Relaxed structures from a DFT study of K on Al's site in InAl7N8 (Cm)

They can include metastable forms and reference structures, such as a clean host or a free molecule. Learned potentials proposed many of the starting structures, and made any amorphous part.

A periodic cell (Al27In4KN32, charge -2), relaxed in r2SCAN:
64
Lattice="-5.0701 6.3149 5.4776 5.0701 6.3149 -5.4776 -5.1002 6.3149 -5.4806" pbc="T T T"
Al 0.068 11.008 -8.207
N -0.751 9.499 -7.437
K -2.4 12.63 -7.375
Al -2.665 9.444 -7.344
Al -2.665 15.816 -7.346
N -3.025 6.315 -5.476
In 5.034 6.315 -5.477
N -3.182 9.485 -5.465
In 0.004 9.486 -5.481
N 2.106 9.54 -5.518
N -3.18 15.775 -5.466
Al -0.028 6.315 -5.449
N 1.92 6.315 -5.441
Al -5.13 9.475 -5.439
Al -5.129 15.787 -5.438
N -3.111 12.631 -5.083
Al -2.553 7.904 -4.574
N -0.708 7.782 -4.534
Al 2.498 7.968 -4.548
Al -2.573 11.052 -4.452
N -0.667 11.162 -4.451
Al -2.572 14.209 -4.451
N -5.77 8 -4.442
N -5.753 10.924 -4.45
N -5.752 14.337 -4.45
N -5.771 17.259 -4.441
N 1.695 4.396 -2.94
N 1.695 8.235 -2.942
N -3.11 4.647 -2.786
Al -0.086 4.716 -2.767
Al -0.086 7.915 -2.767
N -3.109 7.985 -2.786
Al -5.002 7.937 -2.73
Al -5.106 11.025 -2.716
Al -0.009 11.068 -2.71
Al -5.105 14.236 -2.716
N -3.204 11.005 -2.638
N -3.203 14.255 -2.638
N -0.773 6.315 -1.994
N -5.821 9.446 -1.96
N -0.738 12.63 -1.961
N -0.609 3.12 -1.789
Al -2.488 3.161 -1.826
N -5.021 6.316 -1.786
Al -2.807 6.316 -1.83
Al -2.487 9.47 -1.826
N -0.609 9.509 -1.788
Al -7.587 12.63 -1.811
N -5.667 12.63 -1.818
Al -2.627 12.63 -1.824
In -0.009 6.315 -0.042
N -2.963 9.406 -0.04
In -5.064 9.461 -0.004
Al -5.003 6.314 0.089
N -3.069 6.316 0.119
Al -7.624 11.042 0.905
Al -2.572 10.977 0.932
N -5.779 11.163 0.944
Al -2.512 4.738 0.988
N -5.736 7.783 1.026
Al -2.511 7.894 0.988
N -3.17 4.811 2.787
N -3.17 7.82 2.787
Al -5.079 7.877 2.768

A periodic cell (Al27In4KN32, atomic moments summing to 1.4 μB), relaxed in r2SCAN:
64
Lattice="-5.0701 6.3149 5.4776 5.0701 6.3149 -5.4776 -5.1002 6.3149 -5.4806" pbc="T T T"
Al 0.054 11.025 -8.21
N -0.744 9.498 -7.445
Al -2.629 9.412 -7.322
K -2.54 12.632 -7.262
N -0.073 12.63 -7.27
Al -2.629 15.849 -7.322
Al -0.029 6.315 -5.452
N -3.173 9.489 -5.472
In 0.008 9.492 -5.495
N 2.111 9.524 -5.509
N -3.173 15.771 -5.472
N 1.921 6.316 -5.432
Al -5.125 9.467 -5.446
Al -5.125 15.794 -5.446
N -3.165 12.63 -4.954
Al -2.548 7.894 -4.569
Al 2.534 7.948 -4.583
N -0.694 7.791 -4.534
N -5.758 8.001 -4.452
N -5.74 10.92 -4.453
N -0.668 11.175 -4.468
N -5.74 14.341 -4.453
N -5.758 17.26 -4.453
Al -2.537 10.969 -4.415
Al -2.537 14.291 -4.415
N 1.717 4.399 -2.933
N 1.716 8.233 -2.934
N -3.112 4.656 -2.778
Al -0.121 4.707 -2.772
Al -0.122 7.923 -2.772
N -3.112 7.974 -2.778
Al -5.016 7.92 -2.732
Al -5.109 11.023 -2.71
Al -0.015 11.08 -2.717
Al -5.109 14.237 -2.71
N -3.205 11.021 -2.646
N -3.205 14.239 -2.646
N -0.743 6.315 -2
N -5.814 9.447 -1.967
N -0.735 12.63 -1.96
N -0.603 3.123 -1.803
Al -2.491 3.163 -1.825
Al -2.787 6.315 -1.843
Al -2.49 9.468 -1.826
N -0.602 9.507 -1.803
Al -7.581 12.63 -1.822
N -5.664 12.63 -1.824
Al -2.614 12.63 -1.804
In -0.12 6.315 -0.032
N -2.959 9.422 -0.032
In -5.061 9.454 -0.017
N -8.076 12.63 -0.01
In -0.011 12.63 -0.004
Al -4.984 6.315 0.061
N -3.052 6.316 0.093
Al -2.537 10.998 0.895
Al -7.619 11.051 0.908
N -5.765 11.155 0.945
Al -2.509 4.732 0.975
N -5.737 7.77 1.009
Al -2.509 7.899 0.975
N -3.175 4.799 2.765
N -3.175 7.831 2.765
Al -5.085 7.866 2.761

A periodic cell (Al27In4KN32, charge +2), relaxed in r2SCAN:
64
Lattice="-5.0701 6.3149 5.4776 5.0701 6.3149 -5.4776 -5.1002 6.3149 -5.4806" pbc="T T T"
Al 0.051 11.022 -8.206
N -0.748 9.501 -7.437
Al -2.675 15.894 -7.427
Al -2.578 9.319 -7.141
K -2.198 13.305 -6.723
N -3.511 11.566 -6.129
In -5.051 6.348 -5.499
Al -0.015 6.318 -5.47
In 0.034 9.475 -5.469
N 2.123 9.532 -5.489
Al -5.091 15.81 -5.477
N -3.147 15.802 -5.503
N -3.192 9.213 -5.375
Al -5.126 9.405 -5.42
Al -2.499 7.768 -4.496
N -0.665 7.765 -4.536
Al 2.506 7.941 -4.519
Al -2.57 10.765 -4.533
N -5.714 10.92 -4.486
N -0.742 11.186 -4.509
N -5.689 14.36 -4.467
N -5.747 17.276 -4.459
N -5.788 7.968 -4.446
Al -2.443 14.65 -4.253
N 1.707 8.192 -2.914
N -3.096 4.616 -2.801
Al -4.994 7.937 -2.768
Al -0.082 7.933 -2.773
N -3.125 7.993 -2.756
N -3.19 11.054 -2.763
Al -0.278 4.819 -2.664
Al -5.101 11.038 -2.744
Al -0.038 11.098 -2.744
Al -5.111 14.238 -2.709
N -3.205 14.256 -2.666
N -0.906 6.404 -2.014
N -5.826 9.46 -1.991
N -0.714 12.655 -1.968
Al -2.483 9.48 -1.867
Al -2.587 12.647 -1.894
N -0.587 3.134 -1.811
Al -2.489 3.182 -1.769
N 1.525 4.696 -1.816
N -5.007 6.307 -1.788
Al -2.866 6.34 -1.833
N -0.608 9.545 -1.801
Al -7.576 12.644 -1.847
N -5.658 12.633 -1.843
In -0.225 6.349 -0.081
In -5.056 9.466 -0.059
N -2.959 9.474 -0.011
N -8.034 12.577 -0.028
N -3.145 12.652 -0.03
Al -4.936 6.29 0.091
N -3.037 6.35 0.129
Al -2.395 11.097 0.579
Al -7.564 11.077 0.908
Al -2.496 4.744 0.972
N -5.779 7.772 0.996
Al -2.484 7.94 0.986
N -5.669 11.148 1.001
N -3.194 4.854 2.732
Al -5.061 7.882 2.763
N -3.159 7.914 2.759

A periodic cell (Al27In4KN32, charge -1, atomic moments summing to 0.7 μB), relaxed in r2SCAN:
64
Lattice="-5.0701 6.3149 5.4776 5.0701 6.3149 -5.4776 -5.1002 6.3149 -5.4806" pbc="T T T"
Al 0.052 11.014 -8.22
Al -2.654 9.448 -7.358
N -0.746 9.495 -7.445
Al -2.654 15.813 -7.358
K -2.46 12.632 -7.166
Al -0.029 6.316 -5.453
N -3.176 9.492 -5.474
In 0.013 9.48 -5.495
N 2.113 9.526 -5.515
N -3.176 15.769 -5.474
N 1.918 6.316 -5.449
N -3.197 12.63 -4.92
Al -2.549 7.897 -4.575
N -0.703 7.787 -4.535
Al 2.512 7.946 -4.542
N -5.76 8.002 -4.46
N -5.748 10.918 -4.454
N -0.675 11.173 -4.477
N -5.747 14.342 -4.455
N -5.76 17.258 -4.461
Al -2.55 10.97 -4.415
Al -2.55 14.29 -4.415
N 1.732 4.446 -2.918
N 1.731 8.185 -2.918
N -3.12 4.647 -2.789
Al -0.065 4.715 -2.779
Al -0.066 7.916 -2.779
N -3.12 7.983 -2.789
Al -5.018 7.932 -2.742
Al -5.113 11.024 -2.713
Al -0.012 11.072 -2.721
Al -5.112 14.236 -2.713
N -3.205 11.012 -2.645
N -3.205 14.248 -2.645
N -0.756 6.316 -2.014
N -5.817 9.45 -1.967
N -0.737 12.63 -1.972
Al -2.82 6.315 -1.85
N -0.603 3.124 -1.808
Al -2.484 3.171 -1.823
N -5.063 6.315 -1.795
Al -2.484 9.46 -1.823
N -0.604 9.506 -1.807
Al -7.589 12.63 -1.825
N -5.667 12.63 -1.827
Al -2.619 12.63 -1.808
Al -0.028 3.153 0.027
In -0.126 6.315 -0.05
N -2.957 9.42 -0.037
In -5.058 9.465 -0.017
Al -0.028 9.478 0.027
N -8.084 12.63 -0.01
In -0.023 12.63 -0.01
Al -4.969 6.315 0.072
N -3.049 6.315 0.105
Al -7.619 11.049 0.903
Al -2.558 11 0.936
N -5.773 11.159 0.943
Al -2.515 4.723 0.985
N -5.745 7.773 1
Al -2.514 7.907 0.985
N -3.174 4.804 2.776
N -3.174 7.828 2.776
Al -5.081 7.873 2.757

A periodic cell (Al27In4KN32, charge +1, atomic moments summing to 2.1 μB), relaxed in r2SCAN:
64
Lattice="-5.0701 6.3149 5.4776 5.0701 6.3149 -5.4776 -5.1002 6.3149 -5.4806" pbc="T T T"
Al 0.054 10.985 -8.231
N -0.747 9.495 -7.441
Al -2.626 9.391 -7.307
K -2.514 12.629 -7.293
N -0.117 12.63 -7.267
Al -0.04 6.315 -5.453
N -3.177 9.483 -5.462
In 0.004 9.479 -5.494
N 2.105 9.523 -5.503
N -3.179 15.778 -5.464
N 1.912 6.316 -5.431
N -3.144 12.631 -4.978
Al -2.557 7.885 -4.567
Al 2.536 7.944 -4.599
N -0.702 7.789 -4.52
N -5.759 7.996 -4.456
N -5.747 10.921 -4.453
N -0.67 11.167 -4.472
N -5.748 14.34 -4.453
N -5.759 17.265 -4.455
Al -2.539 10.968 -4.416
Al -2.54 14.294 -4.417
N 1.726 4.391 -2.934
N 1.727 8.236 -2.932
N -3.12 4.696 -2.753
Al -0.117 4.699 -2.771
N -3.121 7.935 -2.752
Al -0.113 7.931 -2.771
Al -5.018 7.96 -2.754
Al -5.113 11.031 -2.71
Al -0.025 11.079 -2.715
Al -5.112 14.231 -2.711
N -3.208 11.011 -2.649
N -3.208 14.249 -2.65
N -0.68 6.315 -1.988
N -5.816 9.451 -1.964
N -0.745 12.631 -1.965
N -0.607 3.13 -1.806
Al -2.499 3.164 -1.817
Al -2.631 6.315 -1.842
Al -2.498 9.467 -1.816
N -0.607 9.501 -1.806
Al -7.697 9.552 -1.833
Al -7.585 12.63 -1.825
N -5.671 12.631 -1.823
Al -2.625 12.63 -1.812
Al -0.03 3.154 0.033
In -0.091 6.315 -0.004
N -2.968 9.422 -0.025
In -5.069 9.466 -0.017
Al -0.031 9.477 0.033
N -8.08 12.63 -0.013
In -0.014 12.631 -0.016
Al -4.99 6.315 0.108
N -3.069 6.315 0.053
Al -2.533 11.003 0.875
Al -7.626 11.059 0.909
Al -2.513 4.731 0.971
N -5.741 7.779 1.005
Al -2.514 7.899 0.971
N -5.771 11.156 0.957
N -3.183 4.799 2.758
N -3.184 7.833 2.757
Al -5.095 7.867 2.761

A periodic cell (Al27In4KN32, charge -2), relaxed in r2SCAN:
64
Lattice="-5.0701 6.3149 5.4776 5.0701 6.3149 -5.4776 -5.1002 6.3149 -5.4806" pbc="T T T"
Al -0.036 11.036 -8.21
N -0.768 9.467 -7.459
Al -2.683 9.531 -7.339
Al -2.511 12.613 -7.263
N -0.627 12.574 -7.265
Al -2.625 15.806 -7.26
N -3.361 9.81 -5.659
In -5.089 6.367 -5.474
In 0.031 9.52 -5.536
N 2.148 9.514 -5.533
Al -0.04 12.619 -5.433
N -2.994 12.679 -5.447
N -3.185 15.731 -5.421
Al -5.119 15.785 -5.432
Al -2.607 11.077 -4.564
N 0.108 7.776 -4.487
K -2.371 7.944 -4.452
Al 2.294 7.875 -4.525
N -5.788 10.971 -4.45
N -0.715 11.142 -4.47
Al -2.548 14.21 -4.517
N -5.763 14.306 -4.472
N -5.73 17.256 -4.465
N -5.831 8.027 -4.449
Al -0.03 4.778 -2.755
N 1.882 4.816 -2.774
N -3.193 4.731 -2.718
Al -5.183 7.923 -2.671
Al 0.108 7.874 -2.676
Al -5.107 11.034 -2.732
N -3.192 11.01 -2.726
Al -0.034 11.047 -2.73
Al -5.116 14.216 -2.729
N -3.197 14.218 -2.716
N 1.994 7.872 -2.584
N -3.395 7.926 -2.268
N -0.751 6.341 -1.979
N -0.706 12.626 -1.993
Al -2.502 3.163 -1.858
N -0.611 3.164 -1.881
N -5.84 9.53 -1.926
Al -7.615 12.571 -1.874
Al -2.572 12.605 -1.865
Al -2.664 6.33 -1.756
N -0.596 9.452 -1.812
N -5.667 12.63 -1.832
Al -2.541 9.457 -1.745
N -8.148 12.323 -0.19
N -3.051 12.526 -0.061
Al -0.082 3.192 0.016
In 0.009 6.3 -0.016
In -5.04 9.467 -0.009
Al -4.984 12.58 -0.011
N -3.168 6.275 0.1
N -2.945 9.489 0.094
Al -7.641 11.015 0.921
Al -2.54 4.706 0.957
N -5.736 7.783 1.002
Al -2.54 7.881 0.969
Al -2.485 11.062 0.953
N -5.751 11.175 0.984
N -3.209 4.691 2.708
Al -5.087 7.875 2.745
N -3.179 7.875 2.765

A periodic cell (Al27In4KN32, atomic moments summing to 1.4 μB), relaxed in r2SCAN:
64
Lattice="-5.0701 6.3149 5.4776 5.0701 6.3149 -5.4776 -5.1002 6.3149 -5.4806" pbc="T T T"
Al -0.037 11.049 -8.197
N -0.755 9.476 -7.452
Al -2.662 9.545 -7.339
Al -2.519 12.621 -7.281
N -0.627 12.602 -7.272
Al -2.629 15.803 -7.281
N -3.311 9.804 -5.64
In 5.015 6.332 -5.492
In 0.006 9.531 -5.525
N 2.123 9.468 -5.489
In -5.091 12.62 -5.475
N -2.991 12.692 -5.464
Al -0.043 12.631 -5.43
N -3.195 15.736 -5.44
Al -5.137 15.782 -5.425
K -2.508 7.795 -4.564
Al -2.589 11.092 -4.554
N -0.131 7.745 -4.467
Al 2.54 7.904 -4.515
N -5.711 8.031 -4.453
N -5.795 10.959 -4.451
N -0.703 11.156 -4.463
Al -2.544 14.206 -4.515
N -5.773 14.312 -4.464
N -5.74 17.26 -4.456
N 1.877 4.815 -2.764
N -3.19 4.732 -2.705
Al -0.028 4.779 -2.732
Al -5.125 7.921 -2.652
N 1.957 7.884 -2.68
Al -5.105 11.022 -2.735
N -3.194 11.034 -2.713
Al -0.042 11.056 -2.729
Al -5.111 14.234 -2.731
N -3.199 14.233 -2.716
Al 0.063 7.879 -2.627
N -3.332 7.932 -2.303
N -0.742 6.336 -1.957
Al -7.578 12.583 -1.97
N -0.718 12.635 -1.989
N -0.612 3.17 -1.856
N -5.843 9.509 -1.94
Al -2.591 12.632 -1.868
Al -2.505 3.156 -1.837
Al -2.527 9.475 -1.757
N -0.588 9.47 -1.803
N -5.666 12.636 -1.821
Al -2.642 6.333 -1.741
N -8.185 12.171 -0.268
Al -0.03 3.219 0.004
In -5.048 9.464 -0.016
Al -4.978 12.542 -0.027
N -3.06 12.615 -0.01
N -3.171 6.282 0.101
N -2.951 9.515 0.083
Al -2.547 4.714 0.951
N -5.736 7.795 1.011
Al -2.546 7.899 0.962
Al -7.611 10.926 0.984
Al -2.503 11.069 0.974
N -5.755 11.183 0.994
N -3.21 4.705 2.72
Al -5.09 7.89 2.751
N -3.175 7.883 2.78

A periodic cell (Al27In4KN32, charge +2, atomic moments summing to 2.9 μB), relaxed in r2SCAN:
64
Lattice="-5.0701 6.3149 5.4776 5.0701 6.3149 -5.4776 -5.1002 6.3149 -5.4806" pbc="T T T"
Al -0.039 11.044 -8.201
Al -2.619 9.51 -7.423
N -0.742 9.468 -7.446
Al -2.522 12.614 -7.285
N -0.626 12.603 -7.272
Al -2.628 15.806 -7.282
N -3.336 9.857 -5.679
In 0.044 9.524 -5.532
N 2.16 9.463 -5.49
In -5.103 12.64 -5.476
N -2.999 12.665 -5.473
Al -0.049 12.626 -5.429
N -3.188 15.739 -5.445
Al -5.123 15.78 -5.418
N -0.164 7.745 -4.469
K -2.567 7.907 -4.497
Al 2.548 7.891 -4.518
N -5.674 8.025 -4.46
N -5.787 10.969 -4.456
N -0.685 11.139 -4.466
Al -2.543 11.152 -4.504
Al -2.549 14.205 -4.519
N -5.777 14.319 -4.461
N -5.752 17.252 -4.456
N -3.195 4.726 -2.713
Al -0.034 4.775 -2.741
N 1.875 4.793 -2.743
N 1.973 7.878 -2.689
Al -5.105 11.022 -2.733
N -3.186 11.017 -2.718
Al -0.022 11.059 -2.728
Al -5.105 14.223 -2.733
N -3.199 14.222 -2.724
Al -5.222 7.914 -2.649
Al 0.079 7.879 -2.63
N -3.341 7.925 -2.245
N -0.738 6.337 -1.969
Al -7.562 12.588 -1.96
N -0.72 12.628 -1.991
Al -2.51 3.142 -1.856
N -0.614 3.17 -1.862
N -5.834 9.507 -1.936
Al -2.591 12.64 -1.859
N -0.578 9.468 -1.805
N -5.655 12.628 -1.826
Al -2.601 6.244 -1.73
Al -2.478 9.547 -1.72
N -8.164 12.224 -0.24
Al -0.148 3.218 -0.012
In -5.078 9.467 0.005
Al -4.992 12.541 -0.032
N -3.068 12.615 -0.003
In -0.055 12.623 -0.024
N -3.176 6.292 0.076
N -2.973 9.495 0.071
Al -2.543 4.721 0.96
N -5.745 7.78 1.009
Al -2.544 7.891 0.958
Al -7.609 10.932 0.978
Al -2.513 11.065 0.969
N -5.756 11.187 0.996
N -3.196 4.717 2.727
Al -5.094 7.88 2.747
N -3.175 7.874 2.774

A periodic cell (Al27In4KN32, charge -1, atomic moments summing to 0.7 μB), relaxed in r2SCAN:
64
Lattice="-5.0701 6.3149 5.4776 5.0701 6.3149 -5.4776 -5.1002 6.3149 -5.4806" pbc="T T T"
Al -0.038 11.042 -8.2
N -0.766 9.474 -7.461
Al -2.674 9.541 -7.332
Al -2.508 12.616 -7.266
N -0.62 12.588 -7.265
Al -2.613 15.79 -7.27
N -3.333 9.779 -5.636
In 4.968 6.364 -5.473
In -0.002 9.523 -5.527
N 2.131 9.503 -5.516
In -5.083 12.614 -5.495
Al -0.036 12.624 -5.431
N -2.986 12.677 -5.448
N -3.186 15.734 -5.43
Al -5.128 15.779 -5.438
K -2.443 7.767 -4.573
Al -2.595 11.067 -4.559
N 0.056 7.763 -4.486
Al 2.294 7.879 -4.509
N -0.707 11.156 -4.463
Al -2.542 14.199 -4.509
N -5.761 14.307 -4.472
N -5.726 17.251 -4.463
N -5.807 8.04 -4.445
N -5.788 10.97 -4.443
N 1.882 4.813 -2.77
N -3.192 4.732 -2.713
Al -0.027 4.779 -2.74
Al -5.153 7.921 -2.67
Al 0.091 7.872 -2.677
Al -5.098 11.03 -2.729
N -3.19 11.018 -2.724
Al -0.04 11.046 -2.73
Al -5.114 14.231 -2.731
N -3.198 14.226 -2.71
N 1.984 7.873 -2.591
N -3.353 7.922 -2.326
N -0.746 6.337 -1.971
Al -7.582 12.574 -1.969
N -0.703 12.631 -1.996
N -0.611 3.165 -1.871
N -5.831 9.521 -1.932
Al -2.577 12.609 -1.876
Al -2.503 3.162 -1.837
Al -2.65 6.337 -1.752
Al -2.531 9.453 -1.772
N -0.589 9.458 -1.811
N -5.67 12.639 -1.819
N -8.219 12.17 -0.272
N -3.032 12.539 -0.053
Al -0.065 3.202 0.016
In -5.035 9.474 -0.014
Al -4.953 12.575 -0.01
N -3.164 6.284 0.102
N -2.94 9.493 0.078
Al -2.539 4.707 0.943
N -5.732 7.795 1.005
Al -2.536 7.891 0.96
Al -7.614 10.933 0.98
Al -2.489 11.052 0.961
N -5.758 11.19 0.989
N -3.206 4.691 2.719
Al -5.086 7.885 2.747
N -3.172 7.878 2.772

A periodic cell (Al27In4KN32, charge +1, atomic moments summing to 2.1 μB), relaxed in r2SCAN:
64
Lattice="-5.0701 6.3149 5.4776 5.0701 6.3149 -5.4776 -5.1002 6.3149 -5.4806" pbc="T T T"
Al -0.043 11.042 -8.203
N -0.752 9.475 -7.456
Al -2.652 9.532 -7.349
Al -2.528 12.614 -7.285
N -0.628 12.605 -7.274
Al -2.632 15.812 -7.283
N -3.305 9.798 -5.641
In 0.005 9.52 -5.53
N 2.127 9.464 -5.491
In -5.087 12.624 -5.47
N -2.989 12.688 -5.47
Al -0.055 12.628 -5.427
N -3.188 15.741 -5.444
Al -5.124 15.78 -5.423
Al -2.575 11.099 -4.556
N -0.162 7.741 -4.468
K -2.558 7.835 -4.465
Al 2.548 7.899 -4.526
N -5.694 8.025 -4.458
N -5.793 10.956 -4.457
N -0.695 11.151 -4.469
Al -2.545 14.206 -4.515
N -5.772 14.314 -4.47
N -5.746 17.256 -4.463
N 1.879 4.807 -2.765
N -3.193 4.731 -2.71
Al -0.023 4.772 -2.736
Al -5.219 7.915 -2.654
N 1.968 7.885 -2.69
Al -5.104 11.025 -2.738
N -3.189 11.027 -2.721
Al -0.031 11.066 -2.737
Al -5.111 14.232 -2.734
N -3.202 14.232 -2.722
Al 0.077 7.879 -2.632
N -3.346 7.925 -2.238
N -0.736 6.336 -1.963
Al -7.57 12.594 -1.959
N -0.721 12.634 -1.993
N -0.614 3.169 -1.857
N -5.837 9.509 -1.937
Al -2.593 12.64 -1.873
Al -2.506 3.145 -1.845
N -0.581 9.471 -1.81
N -5.659 12.631 -1.829
Al -2.602 6.252 -1.723
Al -2.486 9.55 -1.733
N -8.163 12.211 -0.246
Al -0.04 3.22 -0.007
In -5.068 9.469 -0.001
Al -4.99 12.543 -0.034
N -3.068 12.615 -0.013
In -0.044 12.634 -0.026
N -3.177 6.294 0.082
N -2.965 9.501 0.065
Al -2.545 4.713 0.953
N -5.739 7.789 1.011
Al -2.542 7.899 0.966
Al -7.608 10.936 0.977
Al -2.51 11.068 0.97
N -5.752 11.184 0.997
N -3.202 4.717 2.72
Al -5.088 7.888 2.749
N -3.174 7.882 2.771

A periodic cell (Al27In4KN32, charge -2), relaxed in r2SCAN:
64
Lattice="-5.0701 6.3149 5.4776 5.0701 6.3149 -5.4776 -5.1002 6.3149 -5.4806" pbc="T T T"
Al -0.052 10.987 -8.172
N -0.752 9.404 -7.48
Al -2.622 9.461 -7.329
Al -2.533 12.572 -7.263
Al -2.704 15.838 -7.27
N -0.738 12.241 -7.063
N -2.952 6.318 -5.482
N -3.162 9.465 -5.469
In -0.052 9.53 -5.535
N 2.034 9.525 -5.5
In -5.101 12.629 -5.456
N -3.021 12.628 -5.419
Al -0.061 12.558 -5.402
Al -5.12 15.8 -5.403
N -3.211 15.783 -5.391
Al 2.467 7.902 -4.581
N -0.566 7.792 -4.53
Al -2.445 7.891 -4.536
N -5.755 10.926 -4.463
Al -2.569 11.04 -4.506
Al -2.549 14.206 -4.521
N -5.775 14.322 -4.471
N -5.76 17.273 -4.454
N -0.712 11.119 -4.389
N -3.188 4.732 -2.721
N 1.884 4.725 -2.735
Al 0.002 4.755 -2.748
K -5.104 7.93 -2.693
N -2.697 7.921 -2.721
Al -0.075 7.874 -2.724
N 1.912 7.872 -2.701
N -3.203 11.023 -2.696
Al -5.129 11.094 -2.699
Al -0.02 11.077 -2.702
Al -5.087 14.225 -2.745
N -3.175 14.229 -2.71
N -0.727 12.62 -1.979
N -0.586 3.19 -1.894
N -0.639 6.269 -1.927
Al -2.498 3.171 -1.826
Al -2.526 6.314 -1.833
Al -2.415 9.481 -1.818
N -0.496 9.512 -1.761
Al -7.574 12.62 -1.842
Al -2.6 12.627 -1.819
N -5.663 12.708 -1.846
N -6.026 9.899 -1.734
Al -0.037 3.169 -0.041
N -3.15 6.315 0.022
In -5.077 9.488 -0.004
N -2.956 9.473 0.004
In -10.142 12.639 -0.014
Al -5.103 12.616 -0.004
N -3.187 12.59 0.003
N -0.84 1.713 0.583
Al -2.55 7.892 0.949
Al -2.543 4.728 0.955
N -5.738 7.77 0.997
Al -7.601 11.054 0.951
Al -2.538 11.058 0.953
N -5.738 11.191 1.027
N -3.221 4.797 2.731
Al -5.108 7.873 2.751
N -3.195 7.87 2.755

A periodic cell (Al27In4KN32, atomic moments summing to 1.4 μB), relaxed in r2SCAN:
64
Lattice="-5.0701 6.3149 5.4776 5.0701 6.3149 -5.4776 -5.1002 6.3149 -5.4806" pbc="T T T"
Al -0.039 11 -8.162
N -0.743 9.408 -7.47
Al -2.612 9.458 -7.331
Al -2.517 12.564 -7.259
Al -2.804 15.831 -7.26
N -0.704 12.313 -7.106
N -2.951 6.325 -5.471
N -3.153 9.466 -5.462
In -0.041 9.532 -5.529
N 2.058 9.506 -5.494
In -5.1 12.628 -5.464
N -3.015 12.626 -5.425
Al -0.044 12.571 -5.423
Al -5.127 15.788 -5.391
N -3.205 15.787 -5.397
Al 2.362 7.894 -4.568
N -0.558 7.787 -4.524
Al -2.441 7.895 -4.52
N -5.751 10.896 -4.453
Al -2.551 11.049 -4.508
Al -2.554 14.2 -4.516
N -5.773 14.308 -4.462
N -0.692 11.136 -4.397
N -5.758 17.271 -4.442
K -5.181 8.021 -2.782
N -3.18 4.725 -2.716
Al 0.002 4.748 -2.747
N 1.885 4.725 -2.729
N -2.765 7.923 -2.719
Al -0.088 7.867 -2.719
N 1.927 7.876 -2.699
N -3.19 11.024 -2.694
Al -5.077 11.141 -2.742
Al -0.023 11.078 -2.704
Al -5.09 14.221 -2.737
N -3.181 14.22 -2.706
N -0.725 12.633 -1.957
N -0.594 3.166 -1.875
N -0.652 6.26 -1.935
Al -2.514 3.168 -1.837
Al -2.547 6.32 -1.833
Al -2.414 9.469 -1.819
N -0.49 9.505 -1.759
Al -7.589 12.641 -1.838
Al -2.602 12.629 -1.82
N -5.672 12.668 -1.831
N -6.026 9.903 -1.736
Al 0.02 3.233 -0.078
N -3.138 6.304 0.028
In -5.039 9.463 0.048
N -2.944 9.469 0.003
In -10.113 12.574 -0.03
Al -5.099 12.612 0.007
N -3.176 12.594 0.01
N -0.864 1.717 0.536
Al -2.543 4.733 0.957
N -5.743 7.765 0.999
Al -2.544 7.879 0.951
Al -2.533 11.05 0.962
Al -7.614 11.053 0.968
N -5.743 11.171 1.009
Al -5.095 7.867 2.744
N -3.209 4.793 2.752
N -3.19 7.869 2.757

A periodic cell (Al27In4KN32, charge +2, atomic moments summing to 2.7 μB), relaxed in r2SCAN:
64
Lattice="-5.0701 6.3149 5.4776 5.0701 6.3149 -5.4776 -5.1002 6.3149 -5.4806" pbc="T T T"
Al -0.002 10.902 -8.411
N -0.922 12.372 -7.628
N -0.734 9.466 -7.541
Al -2.598 9.496 -7.408
Al -2.788 12.622 -7.378
Al -2.816 15.845 -7.288
In -0.04 9.667 -5.623
N -2.936 6.364 -5.509
N -3.065 9.507 -5.522
N 2.1 9.451 -5.481
N -3.004 12.651 -5.515
N -3.201 15.809 -5.437
N -0.394 7.826 -4.599
Al -2.372 7.915 -4.596
Al 1.754 7.866 -4.565
Al -2.555 14.225 -4.553
N -5.756 17.335 -4.617
N -5.685 10.799 -4.485
Al -2.53 11.113 -4.547
N -5.715 14.358 -4.499
N -0.665 11.206 -4.429
K -5.255 8.242 -3.211
N 1.838 4.73 -2.81
Al -0.049 4.765 -2.82
N -2.7 7.949 -2.792
Al -5.054 11.159 -2.767
Al -5.066 14.237 -2.773
N -3.208 4.736 -2.742
Al -0.265 7.9 -2.703
N 1.81 7.922 -2.712
N -3.176 11.059 -2.743
Al -0.021 11.096 -2.697
N -3.176 14.244 -2.736
N -0.688 6.253 -1.952
N -0.72 12.673 -1.979
N -0.602 3.204 -1.887
Al -2.437 9.508 -1.856
Al -7.604 12.663 -1.888
N -5.69 12.685 -1.907
Al -2.596 12.661 -1.856
Al -2.512 3.169 -1.846
Al -2.614 6.346 -1.833
N -0.528 9.541 -1.809
N -6.018 9.889 -1.778
N -5.09 6.601 -1.424
Al 0.158 3.316 -0.221
Al -5.158 12.559 -0.095
In 0.019 0.161 -0.042
In -0.035 6.312 0.008
In -5.03 9.438 -0.009
N -2.942 9.469 -0.038
Al -0.009 9.502 -0.007
N -3.214 12.589 -0.047
N -2.984 6.297 0.12
Al -4.875 6.368 0.384
Al -7.633 11.072 0.918
Al -2.541 11.07 0.882
N -5.772 11.163 0.939
Al -2.474 4.673 0.975
Al -2.471 7.931 0.951
N -5.747 7.83 1.059
N -3.209 4.801 2.731
N -3.184 7.907 2.73
Al -5.09 7.929 2.772
